Relaxed structures: Pm-3m TiRu(110) on P-31m BaSb2O6(10-11)

6 cells of TiRu(110) on 2 of BaSb2O6(10-11), with [1-11] along [1-210]; the film is strained by +0.1% and −1.8% in the plane and +0.6% along its normal. The learned potential PET-MAD placed the film on the substrate, for up to three pairs of terminations. DFT then relaxed up to 6 Å on each side of the interface, with the rest of the substrate held and the rest of the film rigid, and the same atoms of each slab alone.

The interface (12 Ba, 72 O, 36 Ru, 24 Sb and 36 Ti atoms), relaxed in r2SCAN+rVV10:
180
Lattice="5.3134 0 0 0 14.7421 0 0 0 48" pbc="T T F"
O 0.386 1.651 7.43
O 3.043 9.022 7.43
O 1.589 4.401 7.467
O 4.246 11.772 7.467
Sb 0.043 3.341 8.142
Sb 2.7 10.712 8.142
O 4.321 5.062 8.174
O 1.664 12.433 8.174
Ba 2.535 0.346 8.462
Ba 5.192 7.717 8.462
O 3.631 2.744 8.977
O 0.975 10.115 8.977
Sb 2.652 4.484 9.128
Sb 5.309 11.855 9.128
O 2.048 6.346 9.582
O 4.705 13.717 9.582
O 1.058 3.458 9.813
O 3.714 10.829 9.813
O 1.651 0.095 10.977
O 3.307 4.647 11.015
O 4.308 7.466 10.977
O 0.65 12.018 11.015
Sb 2.656 6.458 11.498
Sb 5.312 13.829 11.498
O 4.298 0.771 11.833
O 1.642 8.143 11.833
Ba 5.271 3.263 12.179
Ba 2.615 10.634 12.179
O 1.021 5.729 12.4
O 3.678 13.1 12.4
Sb 2.657 0.045 12.715
Sb 0 7.416 12.715
O 2.042 1.878 13.214
O 3.678 6.394 13.231
O 4.699 9.249 13.214
O 1.021 13.765 13.231
O 3.271 0.127 14.613
O 4.292 2.982 14.595
O 0.615 7.498 14.613
O 1.636 10.353 14.595
Sb 2.657 1.96 15.111
Sb 0 9.331 15.111
O 1.636 3.647 15.427
O 4.292 11.018 15.427
Ba 2.657 6.124 15.711
Ba 0 13.495 15.711
O 1.021 1.231 15.994
O 3.678 8.602 15.994
Sb 0 2.917 16.31
Sb 2.657 10.289 16.31
O 3.678 1.896 16.826
O 4.699 4.751 16.808
O 1.021 9.267 16.826
O 2.042 12.122 16.808
O 0.615 3 18.208
O 1.636 5.854 18.19
O 3.271 10.371 18.208
O 4.292 13.226 18.19
Sb 0 4.833 18.706
Sb 2.657 12.204 18.706
O 4.292 6.519 19.022
O 1.636 13.89 19.022
Ba 2.657 1.626 19.305
Ba 0 8.997 19.305
O 3.678 4.104 19.589
O 1.021 11.475 19.589
Sb 2.657 5.79 19.905
Sb 0 13.161 19.905
O 4.699 0.252 20.403
O 1.021 4.768 20.421
O 2.042 7.623 20.403
O 3.678 12.139 20.421
O 1.636 1.356 21.785
O 3.271 5.872 21.802
O 4.292 8.727 21.785
O 0.615 13.243 21.802
Sb 0 0.334 22.301
Sb 2.657 7.705 22.301
O 4.32 2.03 22.609
O 1.647 9.403 22.675
Ba 5.285 4.547 22.944
Ba 2.624 11.889 23.096
O 1.043 6.997 23.231
O 3.703 14.37 23.227
Sb 2.662 1.322 23.447
Sb 0.004 8.682 23.55
O 2.057 3.162 23.897
O 1.068 0.237 23.967
O 3.705 7.599 23.997
O 4.672 10.457 24.129
O 3.182 1.423 25.338
O 4.205 4.285 25.474
O 0.564 8.695 25.501
Sb 2.564 3.239 25.826
O 1.605 11.386 25.811
O 1.572 4.906 26.076
Sb 5.189 10.532 26.102
O 4.26 12.277 26.079
Ba 5.172 0.116 26.214
Ba 2.67 7.296 26.352
O 0.905 2.497 26.62
O 3.726 9.62 27.075
Sb 2.582 12.658 27.14
Sb 5.293 4.186 27.184
O 3.533 2.904 27.558
O 0.187 10.907 28.222
O 1.417 6.299 28.638
O 0.505 14.101 28.556
Ti 3.825 9.997 28.975
Ti 3.646 2.638 29.458
Ti 0.193 12.429 29.466
Ti 1.91 0.12 29.674
Ti 0.163 5.205 29.705
Ru 2.906 12.357 29.738
Ru 4.457 0.272 29.838
Ru 1.014 2.715 29.814
Ru 2.882 5.163 29.829
Ti 2.017 7.68 29.796
Ru 1.212 9.943 29.794
Ru 4.547 7.644 29.855
Ti 0.16 1.457 31.811
Ti 1.976 3.876 31.805
Ti 0.168 8.874 31.813
Ti 1.991 11.248 31.796
Ru 1.111 13.723 31.847
Ti 3.767 13.719 31.812
Ru 2.819 1.45 31.883
Ru 4.601 3.902 31.883
Ru 1.083 6.36 31.925
Ti 3.749 6.366 31.867
Ru 2.867 8.837 31.935
Ru 4.645 11.287 31.863
Ti 1.969 0.216 34.001
Ru 4.629 0.213 34.035
Ru 1.075 2.673 34.048
Ti 3.732 2.67 34.009
Ti 0.201 5.116 34.027
Ru 2.856 5.129 34.05
Ti 1.975 7.605 34.024
Ru 1.091 10.052 34.048
Ti 3.75 10.056 34.016
Ti 0.207 12.493 33.997
Ru 2.858 12.502 34.041
Ru 4.642 7.592 34.058
Ti 0.202 1.447 36.207
Ru 2.862 1.446 36.182
Ti 1.973 3.904 36.207
Ru 4.633 3.903 36.182
Ru 1.091 6.36 36.182
Ti 3.744 6.361 36.207
Ti 0.202 8.818 36.207
Ru 2.862 8.817 36.182
Ti 1.973 11.275 36.207
Ru 4.633 11.274 36.182
Ru 1.091 13.731 36.182
Ti 3.744 13.732 36.207
Ti 1.977 0.223 38.425
Ru 4.633 0.218 38.359
Ru 1.091 2.675 38.359
Ti 3.748 2.68 38.425
Ti 0.206 5.137 38.425
Ru 2.862 5.132 38.359
Ti 1.977 7.594 38.425
Ru 4.633 7.589 38.359
Ru 1.091 10.046 38.359
Ti 3.748 10.051 38.425
Ti 0.206 12.508 38.425
Ru 2.862 12.503 38.359
Ru 2.865 1.445 40.399
Ru 4.636 3.902 40.399
Ru 1.094 6.359 40.399
Ru 2.865 8.816 40.399
Ru 4.636 11.273 40.399
Ru 1.094 13.73 40.399
Ti 0.207 1.452 40.573
Ti 1.978 3.909 40.573
Ti 3.749 6.366 40.573
Ti 0.207 8.823 40.573
Ti 1.978 11.28 40.573
Ti 3.749 13.737 40.573

The strained slab of Pm-3m TiRu(110) alone (36 Ru and 36 Ti atoms), relaxed in r2SCAN+rVV10:
72
Lattice="5.3134 0 0 0 14.7421 0 0 0 24" pbc="T T F"
Ti 2.037 0.194 6.535
Ti 3.809 2.651 6.535
Ti 0.266 5.108 6.535
Ti 2.037 7.566 6.535
Ti 3.809 10.021 6.535
Ti 0.266 12.48 6.535
Ru 4.695 0.195 6.702
Ru 1.151 2.653 6.703
Ru 2.923 5.109 6.702
Ru 4.693 7.567 6.703
Ru 1.152 10.023 6.702
Ru 2.921 12.482 6.703
Ti 0.267 1.424 8.709
Ru 2.924 1.424 8.748
Ti 2.038 3.881 8.709
Ru 4.695 3.881 8.748
Ru 1.152 6.338 8.748
Ti 3.809 6.338 8.709
Ti 0.267 8.795 8.709
Ru 2.923 8.795 8.748
Ti 2.038 11.252 8.709
Ru 4.695 11.252 8.748
Ru 1.152 13.709 8.749
Ti 3.809 13.709 8.709
Ti 2.037 0.196 10.906
Ru 4.694 0.195 10.917
Ru 1.152 2.652 10.917
Ti 3.808 2.653 10.906
Ti 0.266 5.11 10.906
Ru 2.923 5.109 10.917
Ti 2.037 7.567 10.906
Ru 4.694 7.566 10.917
Ru 1.152 10.023 10.917
Ti 3.808 10.024 10.906
Ti 0.266 12.481 10.906
Ru 2.923 12.48 10.917
Ti 0.264 1.424 13.088
Ru 2.924 1.423 13.063
Ti 2.035 3.881 13.088
Ru 4.695 3.88 13.063
Ru 1.153 6.337 13.063
Ti 3.807 6.338 13.088
Ti 0.264 8.795 13.088
Ru 2.924 8.794 13.063
Ti 2.035 11.252 13.088
Ru 4.695 11.251 13.063
Ru 1.153 13.708 13.063
Ti 3.807 13.709 13.088
Ru 4.695 0.195 15.241
Ru 1.153 2.652 15.241
Ru 2.924 5.109 15.241
Ru 4.695 7.566 15.241
Ru 1.153 10.023 15.241
Ru 2.924 12.48 15.241
Ti 2.039 0.201 15.306
Ti 3.811 2.658 15.306
Ti 0.268 5.115 15.306
Ti 2.039 7.572 15.306
Ti 3.811 10.029 15.306
Ti 0.268 12.486 15.306
Ru 2.928 1.423 17.281
Ru 4.699 3.88 17.281
Ru 1.157 6.337 17.281
Ru 2.928 8.794 17.281
Ru 4.699 11.251 17.281
Ru 1.157 13.708 17.281
Ti 0.269 1.429 17.454
Ti 2.04 3.886 17.454
Ti 3.812 6.343 17.454
Ti 0.269 8.8 17.454
Ti 2.04 11.257 17.454
Ti 3.812 13.714 17.454
